Relaxed structures from a DFT study of Cl at the coincidence interface of Rh(111) with Ti(0001)

They can include metastable forms and reference structures, such as a clean host or a free molecule. Learned potentials proposed many of the starting structures, and made any amorphous part.

A periodic cell (ClRh96Ti52), relaxed in r2SCAN with the first 29 atoms held:
149
Lattice="10.749 0 0 -5.3745 9.3089 0 -5.3745 3.103 22.1486" pbc="T T T"
Ti -4.969 7.659 18.939
Ti -3.785 2.795 19.011
Ti -0.864 3.446 18.991
Ti 2.001 4.011 18.991
Ti 4.849 4.749 19.002
Ti -2.893 5.594 19.023
Ti 0.08 6.21 18.991
Ti 2.954 6.893 19.023
Ti -1.983 8.308 19.002
Ti 0.976 9.065 19.011
Ti -7.024 9.92 19.002
Ti -4.219 10.489 19.023
Ti -1.349 11.116 19.011
Rh 0.406 4.556 21.026
Rh -6.277 6.887 21.047
Rh -3.647 6.912 21.047
Rh -4.983 9.177 21.047
Rh -2.258 4.454 21.055
Rh -4.87 4.568 21.092
Rh 3.139 4.638 21.051
Rh -1.033 6.882 21.051
Rh 1.65 6.914 21.055
Rh -7.695 9.118 21.092
Rh -2.342 9.29 21.092
Rh -6.264 11.456 21.051
Rh -3.549 11.609 21.055
Rh 0.303 9.237 21.178
Rh -8.971 11.435 21.178
Rh -0.864 11.614 21.178
Rh 1.791 0.659 1.212
Rh 4.471 0.672 1.179
Rh 7.141 0.709 1.176
Rh 9.832 0.725 1.212
Rh 0.433 3.01 1.185
Rh 3.106 2.985 1.182
Rh 5.772 3.001 1.182
Rh 8.46 3.023 1.181
Rh -0.931 5.327 1.183
Rh 1.756 5.349 1.183
Rh 4.411 5.323 1.214
Rh 7.099 5.328 1.21
Rh -2.236 7.642 1.211
Rh 0.441 7.68 1.176
Rh 3.114 7.704 1.209
Rh 5.792 7.668 1.25
Rh 1.773 2.236 3.383
Rh 4.455 2.229 3.373
Rh 7.144 2.243 3.366
Rh -0.914 2.254 3.379
Rh -2.26 4.564 3.375
Rh 0.428 4.565 3.381
Rh 3.096 4.558 3.377
Rh 5.785 4.558 3.374
Rh -3.597 6.886 3.381
Rh -0.898 6.887 3.37
Rh 1.771 6.898 3.376
Rh 4.446 6.897 3.385
Rh -4.94 9.232 3.389
Rh -2.241 9.212 3.377
Rh 0.441 9.221 3.361
Rh 3.117 9.24 3.375
Rh 5.815 1.466 5.55
Rh 4.461 3.795 5.549
Rh 7.154 3.773 5.542
Rh -2.245 6.106 5.539
Rh 3.102 6.132 5.549
Rh 5.801 6.116 5.528
Rh -3.576 8.454 5.534
Rh 4.459 8.462 5.542
Rh 0.45 1.474 5.566
Rh 3.139 1.474 5.56
Rh 8.502 1.466 5.562
Rh -0.905 3.783 5.57
Rh 1.778 3.799 5.573
Rh 0.427 6.119 5.566
Rh -0.896 8.45 5.551
Rh 1.77 8.454 5.556
Rh -4.92 7.692 7.649
Rh 5.804 3.02 7.737
Rh -3.591 5.305 7.67
Rh 4.432 5.374 7.691
Rh -2.233 7.655 7.691
Rh 3.103 7.696 7.732
Rh -6.239 10.009 7.743
Rh -3.545 10.025 7.735
Rh -2.225 3 7.767
Rh 0.458 3.022 7.772
Rh 3.134 3.041 7.762
Rh -0.904 5.322 7.752
Rh 1.762 5.358 7.766
Rh 0.431 7.659 7.769
Rh -0.882 10.004 7.76
Rh 1.792 10.005 7.75
Rh -3.618 6.853 9.779
Rh 5.748 4.621 9.889
Rh 4.498 7.031 9.873
Rh 7.142 2.238 10.026
Rh -2.312 4.514 10.03
Rh 3.092 4.665 10.02
Rh -0.955 6.837 10.037
Rh -4.791 9.209 9.955
Rh -2.151 9.178 9.983
Rh 0.483 9.252 10.05
Rh 3.164 9.308 10.031
Rh -0.814 2.206 10.08
Rh 1.88 2.269 10.059
Rh 4.522 2.256 10.096
Rh 0.427 4.56 10.079
Rh 1.77 6.972 10.09
Ti 4.218 6.212 11.924
Ti -3.11 7.395 11.889
Ti -4.232 4.046 11.967
Ti -2.191 2.171 12.117
Ti 0.676 2.864 12.146
Ti 3.584 3.453 12.097
Ti -1.244 5.027 12.078
Ti 1.52 5.633 12.145
Ti -0.335 7.892 12.11
Ti 2.419 8.525 12.145
Ti -5.6 9.402 12.073
Ti -2.646 10.117 12.095
Ti 0.323 10.636 12.189
Cl -4.554 6.068 13.131
Ti -3.8 2.603 14.433
Ti -0.878 3.354 14.402
Ti 2.023 4.018 14.396
Ti -0.078 6.195 14.402
Ti 2.801 6.9 14.395
Ti -2.036 8.396 14.382
Ti -7.099 9.848 14.422
Ti -4.208 10.48 14.383
Ti -1.317 11.197 14.434
Ti 4.833 4.679 14.481
Ti -2.847 5.414 14.533
Ti 0.807 9.04 14.451
Ti -5.109 7.776 14.551
Ti -4.167 4.329 16.719
Ti 1.65 5.735 16.745
Ti -6.268 6.409 16.695
Ti -3.275 7.207 16.679
Ti -0.427 7.901 16.742
Ti 2.517 8.566 16.714
Ti -5.455 9.409 16.738
Ti -2.575 9.999 16.712
Ti -7.522 11.498 16.748
Ti 0.781 2.852 16.751
Ti 3.678 3.53 16.762
Ti -1.227 5.033 16.773
Ti 0.379 10.746 16.774

A periodic cell (ClRh95Ti52), relaxed in r2SCAN with the first 29 atoms held:
148
Lattice="10.749 0 0 -5.3745 9.3089 0 -5.3745 3.103 22.1486" pbc="T T T"
Ti -4.969 7.659 18.939
Ti -3.785 2.795 19.011
Ti -0.864 3.446 18.991
Ti 2.001 4.011 18.991
Ti 4.849 4.749 19.002
Ti -2.893 5.594 19.023
Ti 0.08 6.21 18.991
Ti 2.954 6.893 19.023
Ti -1.983 8.308 19.002
Ti 0.976 9.065 19.011
Ti -7.024 9.92 19.002
Ti -4.219 10.489 19.023
Ti -1.349 11.116 19.011
Rh 0.406 4.556 21.026
Rh -6.277 6.887 21.047
Rh -3.647 6.912 21.047
Rh -4.983 9.177 21.047
Rh -2.258 4.454 21.055
Rh -4.87 4.568 21.092
Rh 3.139 4.638 21.051
Rh -1.033 6.882 21.051
Rh 1.65 6.914 21.055
Rh -7.695 9.118 21.092
Rh -2.342 9.29 21.092
Rh -6.264 11.456 21.051
Rh -3.549 11.609 21.055
Rh 0.303 9.237 21.178
Rh -8.971 11.435 21.178
Rh -0.864 11.614 21.178
Rh 1.772 0.654 1.219
Rh 4.453 0.667 1.189
Rh 7.123 0.704 1.19
Rh 9.813 0.72 1.222
Rh 0.415 3.006 1.191
Rh 3.09 2.983 1.188
Rh 5.755 2.997 1.189
Rh 8.443 3.018 1.188
Rh -0.948 5.323 1.19
Rh 1.74 5.347 1.191
Rh 4.396 5.32 1.22
Rh 7.083 5.323 1.217
Rh -2.254 7.636 1.219
Rh 0.424 7.675 1.189
Rh 3.1 7.7 1.218
Rh 5.776 7.663 1.258
Rh 1.746 2.231 3.39
Rh 4.427 2.224 3.383
Rh 7.113 2.242 3.38
Rh -0.943 2.254 3.39
Rh -2.29 4.56 3.388
Rh 0.402 4.562 3.391
Rh 3.074 4.551 3.39
Rh 5.76 4.551 3.392
Rh -3.626 6.875 3.398
Rh -0.93 6.877 3.389
Rh 1.744 6.888 3.389
Rh 4.422 6.886 3.4
Rh -4.967 9.22 3.404
Rh -2.273 9.205 3.386
Rh 0.407 9.214 3.381
Rh 3.086 9.23 3.389
Rh 0.41 1.468 5.569
Rh 3.099 1.465 5.574
Rh 5.775 1.459 5.569
Rh 8.465 1.458 5.566
Rh -0.94 3.778 5.58
Rh 1.746 3.794 5.583
Rh 4.428 3.787 5.574
Rh 7.117 3.77 5.576
Rh -2.287 6.095 5.57
Rh 0.39 6.117 5.587
Rh 3.071 6.12 5.574
Rh 5.768 6.103 5.565
Rh -3.631 8.44 5.551
Rh -0.944 8.438 5.569
Rh 4.421 8.449 5.56
Rh 1.732 8.45 5.566
Rh 4.402 5.36 7.746
Rh -2.31 7.644 7.702
Rh -4.985 7.665 7.704
Rh 3.053 7.692 7.739
Rh -6.286 10.003 7.747
Rh -3.6 10.004 7.736
Rh -2.267 2.993 7.768
Rh 0.416 3.019 7.77
Rh 3.085 3.035 7.772
Rh 5.761 3.011 7.772
Rh -3.627 5.304 7.752
Rh -0.944 5.32 7.77
Rh 1.712 5.358 7.786
Rh 0.382 7.662 7.785
Rh -0.933 9.968 7.771
Rh 1.753 10.003 7.769
Rh 4.384 6.988 9.94
Rh -4.889 9.194 9.931
Rh 5.661 4.528 10.028
Rh -3.789 6.819 9.951
Rh 1.693 6.965 10.049
Rh -2.238 9.173 9.985
Rh 0.433 9.271 10.043
Rh 3.118 9.305 10.026
Rh -0.838 2.194 10.076
Rh 1.842 2.214 10.07
Rh 4.455 2.198 10.063
Rh 7.084 2.235 10.08
Rh -2.334 4.403 10.061
Rh 0.445 4.518 10.094
Rh 3.068 4.659 10.057
Cl -1.459 6.646 10.543
Ti -2.12 2.189 12.12
Ti 3.722 3.518 12.095
Ti -4.044 4.34 12.116
Ti 1.693 5.644 12.108
Ti 4.627 6.312 12.112
Ti -0.301 7.974 12.085
Ti 2.46 8.489 12.122
Ti -5.541 9.333 12.116
Ti -2.529 10.114 12.129
Ti 0.748 2.869 12.156
Ti -1.18 4.973 12.25
Ti -3.278 7.352 12.189
Ti 0.424 10.757 12.2
Ti -3.709 2.685 14.432
Ti -0.835 3.312 14.436
Ti 2.071 4.042 14.379
Ti 4.953 4.734 14.408
Ti -2.922 5.535 14.394
Ti 0.047 6.269 14.375
Ti 2.927 6.914 14.378
Ti -4.989 7.656 14.384
Ti -1.973 8.384 14.401
Ti 0.86 9.078 14.434
Ti -7.07 9.83 14.419
Ti -4.133 10.456 14.377
Ti -1.261 11.229 14.434
Ti 0.816 2.848 16.743
Ti 3.726 3.573 16.743
Ti -4.127 4.368 16.718
Ti -1.247 5.068 16.735
Ti 1.674 5.734 16.737
Ti -6.201 6.427 16.695
Ti -3.288 7.206 16.695
Ti -0.392 7.913 16.744
Ti 2.524 8.562 16.714
Ti -5.41 9.345 16.697
Ti -2.534 10.022 16.717
Ti 0.41 10.763 16.769
Ti -7.489 11.472 16.752

A periodic cell (ClRh95Ti52), relaxed in r2SCAN with the first 29 atoms held:
148
Lattice="10.749 0 0 -5.3745 9.3089 0 -5.3745 3.103 22.1486" pbc="T T T"
Ti -4.969 7.659 18.939
Ti -3.785 2.795 19.011
Ti -0.864 3.446 18.991
Ti 2.001 4.011 18.991
Ti 4.849 4.749 19.002
Ti -2.893 5.594 19.023
Ti 0.08 6.21 18.991
Ti 2.954 6.893 19.023
Ti -1.983 8.308 19.002
Ti 0.976 9.065 19.011
Ti -7.024 9.92 19.002
Ti -4.219 10.489 19.023
Ti -1.349 11.116 19.011
Rh 0.406 4.556 21.026
Rh -6.277 6.887 21.047
Rh -3.647 6.912 21.047
Rh -4.983 9.177 21.047
Rh -2.258 4.454 21.055
Rh -4.87 4.568 21.092
Rh 3.139 4.638 21.051
Rh -1.033 6.882 21.051
Rh 1.65 6.914 21.055
Rh -7.695 9.118 21.092
Rh -2.342 9.29 21.092
Rh -6.264 11.456 21.051
Rh -3.549 11.609 21.055
Rh 0.303 9.237 21.178
Rh -8.971 11.435 21.178
Rh -0.864 11.614 21.178
Rh 1.779 0.654 1.218
Rh 4.458 0.667 1.189
Rh 7.128 0.703 1.194
Rh 9.818 0.72 1.22
Rh 0.419 3.007 1.188
Rh 3.095 2.983 1.188
Rh 5.763 2.997 1.192
Rh 8.448 3.019 1.19
Rh -0.944 5.322 1.191
Rh 1.745 5.347 1.19
Rh 4.402 5.321 1.222
Rh 7.088 5.323 1.22
Rh -2.25 7.636 1.22
Rh 0.428 7.674 1.189
Rh 3.104 7.7 1.219
Rh 5.781 7.663 1.258
Rh -0.93 2.246 3.385
Rh 1.756 2.231 3.389
Rh 4.436 2.226 3.38
Rh 7.122 2.238 3.389
Rh -2.282 4.563 3.393
Rh 0.41 4.562 3.388
Rh 3.082 4.553 3.389
Rh 5.767 4.555 3.392
Rh -3.62 6.882 3.402
Rh -0.924 6.879 3.384
Rh 1.753 6.89 3.393
Rh 4.429 6.888 3.405
Rh -4.96 9.22 3.401
Rh -2.266 9.206 3.391
Rh 0.416 9.212 3.383
Rh 3.097 9.228 3.392
Rh 0.419 1.471 5.566
Rh 3.11 1.469 5.57
Rh 5.791 1.461 5.563
Rh 8.482 1.459 5.571
Rh -0.931 3.776 5.574
Rh 1.755 3.796 5.58
Rh 4.44 3.792 5.574
Rh 7.13 3.773 5.57
Rh -2.278 6.098 5.574
Rh 0.398 6.111 5.58
Rh 3.082 6.123 5.579
Rh 5.779 6.107 5.57
Rh -3.614 8.445 5.57
Rh -0.94 8.437 5.569
Rh 1.741 8.447 5.58
Rh 4.438 8.447 5.572
Rh -3.621 5.289 7.738
Rh -2.3 7.636 7.748
Rh -4.953 7.675 7.729
Rh -3.587 10.025 7.74
Rh -0.927 9.995 7.723
Rh -2.25 2.995 7.776
Rh 0.427 3.021 7.776
Rh 3.092 3.03 7.777
Rh 5.774 3.007 7.764
Rh -0.937 5.314 7.768
Rh 1.732 5.357 7.778
Rh 4.413 5.369 7.752
Rh 0.375 7.658 7.774
Rh 3.063 7.69 7.752
Rh -6.256 10.001 7.751
Rh 1.771 10.009 7.766
Rh -3.756 6.727 9.941
Rh 4.464 2.24 10.032
Rh 5.667 4.515 10.037
Rh -1.038 6.736 10.039
Rh 4.406 7.011 9.951
Rh -4.758 9.179 9.961
Rh 3.161 9.312 10.014
Rh -0.817 2.19 10.067
Rh 7.108 2.238 10.065
Rh 1.839 2.275 10.056
Rh -2.321 4.457 10.075
Rh 0.4 4.56 10.104
Rh 3.071 4.669 10.053
Rh 1.697 6.957 10.095
Rh 0.527 9.282 10.05
Cl -1.705 8.905 10.475
Ti -2.157 2.207 12.104
Ti 3.694 3.5 12.083
Ti -4.032 4.354 12.123
Ti 1.676 5.639 12.142
Ti 4.589 6.3 12.107
Ti -3.256 7.263 12.106
Ti 2.463 8.493 12.114
Ti -5.547 9.338 12.096
Ti -2.707 10.167 12.097
Ti 0.691 2.888 12.153
Ti -1.191 5.087 12.158
Ti -0.276 7.849 12.234
Ti 0.411 10.754 12.188
Ti -3.757 2.668 14.433
Ti -0.892 3.363 14.398
Ti 2.068 4.022 14.381
Ti 4.928 4.722 14.403
Ti -2.917 5.546 14.382
Ti 0.026 6.192 14.428
Ti 2.895 6.924 14.376
Ti -4.988 7.645 14.352
Ti -2.063 8.402 14.401
Ti 0.864 9.091 14.45
Ti -7.076 9.828 14.406
Ti -4.187 10.482 14.39
Ti -1.289 11.181 14.406
Ti 0.788 2.867 16.738
Ti 3.722 3.558 16.738
Ti -4.132 4.373 16.712
Ti -1.269 5.054 16.746
Ti 1.682 5.731 16.742
Ti -6.206 6.43 16.69
Ti -3.3 7.207 16.688
Ti -0.411 7.922 16.745
Ti 2.513 8.566 16.716
Ti -5.418 9.329 16.694
Ti -2.539 10.03 16.717
Ti -7.489 11.469 16.742
Ti 0.394 10.764 16.772

A periodic cell (ClRh95Ti52), relaxed in r2SCAN with the first 29 atoms held:
148
Lattice="10.749 0 0 -5.3745 9.3089 0 -5.3745 3.103 22.1486" pbc="T T T"
Ti -4.969 7.659 18.939
Ti -3.785 2.795 19.011
Ti -0.864 3.446 18.991
Ti 2.001 4.011 18.991
Ti 4.849 4.749 19.002
Ti -2.893 5.594 19.023
Ti 0.08 6.21 18.991
Ti 2.954 6.893 19.023
Ti -1.983 8.308 19.002
Ti 0.976 9.065 19.011
Ti -7.024 9.92 19.002
Ti -4.219 10.489 19.023
Ti -1.349 11.116 19.011
Rh 0.406 4.556 21.026
Rh -6.277 6.887 21.047
Rh -3.647 6.912 21.047
Rh -4.983 9.177 21.047
Rh -2.258 4.454 21.055
Rh -4.87 4.568 21.092
Rh 3.139 4.638 21.051
Rh -1.033 6.882 21.051
Rh 1.65 6.914 21.055
Rh -7.695 9.118 21.092
Rh -2.342 9.29 21.092
Rh -6.264 11.456 21.051
Rh -3.549 11.609 21.055
Rh 0.303 9.237 21.178
Rh -8.971 11.435 21.178
Rh -0.864 11.614 21.178
Rh 1.78 0.653 1.217
Rh 4.458 0.666 1.19
Rh 7.128 0.704 1.191
Rh 9.819 0.72 1.22
Rh 0.422 3.006 1.19
Rh 3.096 2.982 1.185
Rh 5.762 2.998 1.191
Rh 8.447 3.02 1.189
Rh -0.945 5.324 1.189
Rh 1.745 5.347 1.19
Rh 4.403 5.321 1.222
Rh 7.09 5.323 1.218
Rh -2.249 7.635 1.218
Rh 0.429 7.675 1.187
Rh 3.103 7.7 1.219
Rh 5.782 7.662 1.257
Rh -0.932 2.246 3.387
Rh 1.754 2.231 3.389
Rh 4.438 2.225 3.38
Rh 7.123 2.24 3.383
Rh -2.278 4.558 3.389
Rh 0.411 4.561 3.388
Rh 3.081 4.553 3.385
Rh 5.766 4.552 3.395
Rh -3.619 6.881 3.401
Rh -0.92 6.88 3.384
Rh 1.754 6.892 3.391
Rh 4.428 6.89 3.401
Rh -4.96 9.223 3.397
Rh -2.262 9.207 3.388
Rh 0.421 9.216 3.383
Rh 3.098 9.232 3.393
Rh 0.428 1.466 5.576
Rh 3.112 1.463 5.567
Rh 5.787 1.459 5.575
Rh 8.476 1.459 5.577
Rh -0.933 3.78 5.571
Rh 1.754 3.793 5.576
Rh 4.442 3.791 5.566
Rh 7.13 3.773 5.569
Rh -2.277 6.097 5.566
Rh 0.401 6.113 5.58
Rh 3.082 6.123 5.576
Rh 5.779 6.109 5.562
Rh -3.609 8.436 5.552
Rh -0.931 8.437 5.569
Rh 1.743 8.449 5.578
Rh 4.437 8.452 5.566
Rh 3.106 3.032 7.72
Rh -3.624 5.302 7.74
Rh 4.419 5.367 7.744
Rh -2.284 7.626 7.736
Rh -4.963 7.666 7.701
Rh 3.07 7.69 7.749
Rh -3.58 9.995 7.741
Rh -2.254 3.003 7.773
Rh 0.421 3.027 7.771
Rh 5.78 3.02 7.766
Rh -0.938 5.316 7.765
Rh 1.734 5.338 7.781
Rh 0.395 7.653 7.773
Rh -6.258 10.014 7.759
Rh -0.94 9.981 7.777
Rh 1.763 10.003 7.773
Rh -3.679 6.833 9.917
Rh -4.863 9.2 9.915
Rh 4.546 2.212 10.04
Rh 5.705 4.576 10.033
Rh 4.429 7.008 9.952
Rh -2.186 9.071 10.023
Rh 3.142 9.312 10.029
Rh -0.85 2.21 10.057
Rh 7.097 2.24 10.063
Rh -2.32 4.487 10.075
Rh 0.381 4.608 10.078
Rh 3.098 4.743 10.09
Rh -1.002 6.805 10.084
Rh 1.706 6.989 10.073
Rh 0.444 9.249 10.079
Cl 2.216 2.449 10.49
Ti -2.148 2.215 12.105
Ti -4.055 4.347 12.132
Ti 1.665 5.672 12.136
Ti 4.578 6.305 12.134
Ti -3.23 7.291 12.116
Ti -0.356 7.925 12.123
Ti 2.449 8.491 12.124
Ti -5.555 9.329 12.085
Ti -2.547 10.052 12.132
Ti 0.636 2.901 12.162
Ti 3.791 3.549 12.178
Ti -1.204 5.091 12.159
Ti 0.416 10.727 12.198
Ti -3.759 2.664 14.432
Ti -0.895 3.363 14.412
Ti 2.05 4.032 14.373
Ti 4.947 4.751 14.439
Ti -2.924 5.535 14.389
Ti 0.012 6.233 14.397
Ti 2.911 6.925 14.385
Ti -4.978 7.664 14.354
Ti -2.027 8.373 14.418
Ti 0.855 9.068 14.445
Ti -7.08 9.834 14.402
Ti -4.172 10.486 14.357
Ti -1.27 11.191 14.432
Ti 0.795 2.857 16.736
Ti 3.712 3.562 16.747
Ti -4.123 4.36 16.72
Ti -1.261 5.066 16.744
Ti 1.675 5.729 16.737
Ti -6.202 6.442 16.7
Ti -3.306 7.195 16.695
Ti -0.4 7.915 16.747
Ti 2.513 8.568 16.717
Ti -5.415 9.34 16.689
Ti -2.554 10.027 16.709
Ti -7.495 11.468 16.745
Ti 0.396 10.758 16.774

A periodic cell (ClRh95Ti52), relaxed in r2SCAN with the first 29 atoms held:
148
Lattice="10.749 0 0 -5.3745 9.3089 0 -5.3745 3.103 22.1486" pbc="T T T"
Ti -4.969 7.659 18.939
Ti -3.785 2.795 19.011
Ti -0.864 3.446 18.991
Ti 2.001 4.011 18.991
Ti 4.849 4.749 19.002
Ti -2.893 5.594 19.023
Ti 0.08 6.21 18.991
Ti 2.954 6.893 19.023
Ti -1.983 8.308 19.002
Ti 0.976 9.065 19.011
Ti -7.024 9.92 19.002
Ti -4.219 10.489 19.023
Ti -1.349 11.116 19.011
Rh 0.406 4.556 21.026
Rh -6.277 6.887 21.047
Rh -3.647 6.912 21.047
Rh -4.983 9.177 21.047
Rh -2.258 4.454 21.055
Rh -4.87 4.568 21.092
Rh 3.139 4.638 21.051
Rh -1.033 6.882 21.051
Rh 1.65 6.914 21.055
Rh -7.695 9.118 21.092
Rh -2.342 9.29 21.092
Rh -6.264 11.456 21.051
Rh -3.549 11.609 21.055
Rh 0.303 9.237 21.178
Rh -8.971 11.435 21.178
Rh -0.864 11.614 21.178
Rh 1.774 0.645 1.216
Rh 4.453 0.659 1.19
Rh 7.122 0.696 1.191
Rh 9.814 0.711 1.219
Rh 0.415 2.999 1.189
Rh 3.09 2.974 1.187
Rh 5.756 2.989 1.19
Rh 8.441 3.011 1.189
Rh -0.949 5.315 1.189
Rh 1.741 5.34 1.188
Rh 4.397 5.314 1.219
Rh 7.082 5.317 1.218
Rh -2.256 7.629 1.219
Rh 0.423 7.667 1.188
Rh 3.099 7.693 1.218
Rh 5.777 7.655 1.256
Rh -0.944 2.236 3.384
Rh 1.747 2.22 3.387
Rh 4.428 2.212 3.384
Rh 7.112 2.229 3.385
Rh -2.289 4.545 3.389
Rh 0.4 4.549 3.389
Rh 3.075 4.539 3.383
Rh 5.76 4.539 3.389
Rh -3.624 6.864 3.401
Rh -0.931 6.868 3.385
Rh 1.742 6.878 3.386
Rh 4.419 6.875 3.4
Rh -4.968 9.213 3.399
Rh -2.271 9.194 3.39
Rh 0.409 9.204 3.385
Rh 3.087 9.22 3.39
Rh 0.413 1.444 5.56
Rh 3.099 1.449 5.577
Rh 5.773 1.442 5.576
Rh 8.463 1.444 5.573
Rh -0.937 3.76 5.577
Rh 1.747 3.779 5.574
Rh 4.428 3.77 5.575
Rh 7.116 3.754 5.577
Rh -2.294 6.084 5.563
Rh 0.388 6.098 5.573
Rh 3.08 6.109 5.559
Rh 5.768 6.088 5.558
Rh -3.624 8.421 5.559
Rh -0.946 8.423 5.576
Rh 1.73 8.433 5.577
Rh 4.427 8.434 5.557
Rh -3.638 5.283 7.745
Rh -0.96 5.299 7.744
Rh 1.734 5.339 7.727
Rh 4.404 5.343 7.741
Rh -4.979 7.641 7.704
Rh -2.306 7.612 7.741
Rh 3.057 7.671 7.74
Rh -6.286 9.98 7.738
Rh -3.605 9.979 7.74
Rh -2.259 2.989 7.782
Rh 0.42 2.992 7.757
Rh 3.067 3.017 7.784
Rh 5.758 2.992 7.774
Rh 0.378 7.622 7.785
Rh -0.944 9.958 7.776
Rh 1.749 9.986 7.773
Rh 4.401 6.965 9.925
Rh -4.884 9.158 9.935
Rh -0.862 2.177 10.011
Rh 5.633 4.529 10.048
Rh 3.065 4.633 10.037
Rh -3.725 6.786 9.954
Rh -1.042 6.803 10.032
Rh 3.136 9.292 10.047
Rh 1.858 2.128 10.055
Rh 4.447 2.186 10.068
Rh 7.076 2.201 10.062
Rh -2.421 4.454 10.079
Rh 1.747 7.039 10.109
Rh -2.229 9.084 10.062
Rh 0.397 9.248 10.055
Cl 0.484 4.759 10.528
Ti -2.134 2.249 12.073
Ti 0.771 2.864 12.103
Ti 3.734 3.525 12.096
Ti -4.047 4.383 12.144
Ti 4.619 6.359 12.122
Ti -3.207 7.314 12.123
Ti -0.332 7.959 12.085
Ti -5.513 9.392 12.119
Ti -1.264 5.139 12.181
Ti 2.47 8.533 12.166
Ti -2.541 10.12 12.156
Ti 0.428 10.774 12.186
Ti 1.785 5.753 12.272
Ti -3.714 2.689 14.425
Ti -0.836 3.383 14.362
Ti 2.078 4.024 14.391
Ti 4.925 4.768 14.406
Ti -2.923 5.557 14.405
Ti 0.014 6.283 14.394
Ti 2.972 6.992 14.437
Ti -4.943 7.68 14.361
Ti -2.004 8.39 14.413
Ti 0.85 9.093 14.431
Ti -7.064 9.883 14.41
Ti -4.148 10.527 14.385
Ti -1.231 11.239 14.436
Ti 0.794 2.871 16.737
Ti 3.725 3.579 16.745
Ti -4.136 4.372 16.719
Ti -1.247 5.064 16.736
Ti 1.68 5.741 16.736
Ti -6.177 6.441 16.703
Ti -3.286 7.218 16.701
Ti -0.394 7.929 16.747
Ti 2.516 8.6 16.724
Ti -5.412 9.339 16.69
Ti -2.533 10.038 16.715
Ti -7.47 11.502 16.741
Ti 0.414 10.766 16.772

A periodic cell (ClRh95Ti52), relaxed in r2SCAN with the first 29 atoms held:
148
Lattice="10.749 0 0 -5.3745 9.3089 0 -5.3745 3.103 22.1486" pbc="T T T"
Ti -4.969 7.659 18.939
Ti -3.785 2.795 19.011
Ti -0.864 3.446 18.991
Ti 2.001 4.011 18.991
Ti 4.849 4.749 19.002
Ti -2.893 5.594 19.023
Ti 0.08 6.21 18.991
Ti 2.954 6.893 19.023
Ti -1.983 8.308 19.002
Ti 0.976 9.065 19.011
Ti -7.024 9.92 19.002
Ti -4.219 10.489 19.023
Ti -1.349 11.116 19.011
Rh 0.406 4.556 21.026
Rh -6.277 6.887 21.047
Rh -3.647 6.912 21.047
Rh -4.983 9.177 21.047
Rh -2.258 4.454 21.055
Rh -4.87 4.568 21.092
Rh 3.139 4.638 21.051
Rh -1.033 6.882 21.051
Rh 1.65 6.914 21.055
Rh -7.695 9.118 21.092
Rh -2.342 9.29 21.092
Rh -6.264 11.456 21.051
Rh -3.549 11.609 21.055
Rh 0.303 9.237 21.178
Rh -8.971 11.435 21.178
Rh -0.864 11.614 21.178
Rh 1.759 0.653 1.218
Rh 4.435 0.662 1.196
Rh 7.114 0.699 1.198
Rh 9.802 0.719 1.22
Rh 0.403 3.005 1.191
Rh 3.077 2.982 1.185
Rh 5.74 2.992 1.182
Rh 8.429 3.018 1.187
Rh -0.959 5.319 1.193
Rh 1.728 5.345 1.192
Rh 4.382 5.318 1.218
Rh 7.072 5.319 1.216
Rh -2.266 7.632 1.221
Rh 0.412 7.67 1.189
Rh 3.086 7.697 1.217
Rh 5.765 7.66 1.253
Rh -0.961 2.249 3.388
Rh 1.725 2.229 3.391
Rh 4.409 2.229 3.376
Rh 7.089 2.245 3.376
Rh 5.74 4.549 3.394
Rh -2.308 4.559 3.397
Rh 0.382 4.556 3.393
Rh 3.054 4.551 3.392
Rh -3.639 6.877 3.388
Rh -0.946 6.874 3.393
Rh 1.725 6.885 3.393
Rh 4.398 6.888 3.389
Rh -4.988 9.219 3.394
Rh -2.284 9.205 3.388
Rh 0.39 9.213 3.384
Rh 3.061 9.234 3.386
Rh 5.745 6.076 5.508
Rh -3.619 8.464 5.537
Rh 4.367 8.469 5.544
Rh 0.387 1.457 5.578
Rh 3.078 1.466 5.571
Rh 5.744 1.454 5.574
Rh 8.429 1.459 5.563
Rh -0.963 3.776 5.585
Rh 1.722 3.793 5.583
Rh 4.399 3.771 5.574
Rh 7.091 3.755 5.577
Rh -2.307 6.098 5.582
Rh 0.366 6.109 5.585
Rh 3.042 6.127 5.586
Rh -0.966 8.44 5.572
Rh 1.696 8.449 5.574
Cl -4.948 7.279 7.539
Rh -6.35 10.036 7.713
Rh -3.614 10.053 7.738
Rh -2.302 2.997 7.785
Rh 0.393 3.018 7.781
Rh 3.058 3.036 7.793
Rh 5.728 2.99 7.784
Rh -3.601 5.225 7.795
Rh -0.963 5.302 7.794
Rh 1.681 5.342 7.791
Rh 4.317 5.301 7.793
Rh -2.274 7.624 7.764
Rh 0.329 7.646 7.785
Rh 2.953 7.684 7.767
Rh -0.982 9.969 7.78
Rh 1.705 10 7.775
Rh -4.981 9.102 9.756
Rh -0.874 2.178 10.048
Rh -2.343 9.112 10.047
Rh 3.082 9.285 9.98
Rh 1.787 2.17 10.088
Rh 4.404 2.187 10.085
Rh 7.047 2.217 10.084
Rh -2.346 4.447 10.108
Rh 0.366 4.541 10.104
Rh 5.633 4.527 10.059
Rh 3.012 4.601 10.09
Rh -3.777 6.789 10.092
Rh -1.072 6.803 10.091
Rh 1.625 6.944 10.08
Rh 4.308 6.958 10.066
Rh 0.351 9.237 10.084
Ti -5.403 9.392 11.981
Ti -2.082 2.207 12.102
Ti 0.792 2.92 12.133
Ti 3.775 3.533 12.124
Ti -3.991 4.368 12.128
Ti 1.735 5.671 12.142
Ti -0.271 7.912 12.101
Ti 2.553 8.474 12.112
Ti -1.15 5.088 12.16
Ti 4.678 6.352 12.181
Ti -3.116 7.275 12.18
Ti -2.43 10.11 12.15
Ti 0.485 10.764 12.182
Ti -3.675 2.669 14.436
Ti -0.806 3.365 14.399
Ti 2.12 4.051 14.4
Ti 5.005 4.733 14.437
Ti -2.876 5.524 14.412
Ti 0.063 6.245 14.389
Ti 2.942 6.928 14.41
Ti -4.914 7.703 14.368
Ti -1.946 8.39 14.44
Ti 0.912 9.09 14.422
Ti -6.984 9.823 14.367
Ti -4.105 10.494 14.361
Ti -1.198 11.226 14.447
Ti 0.824 2.856 16.739
Ti 3.742 3.574 16.75
Ti -4.104 4.357 16.725
Ti -1.23 5.065 16.743
Ti 1.691 5.734 16.745
Ti -6.17 6.438 16.692
Ti -3.277 7.2 16.699
Ti -0.361 7.918 16.746
Ti 2.544 8.589 16.71
Ti -5.387 9.343 16.685
Ti -2.527 10.035 16.715
Ti -7.457 11.471 16.738
Ti 0.423 10.757 16.771
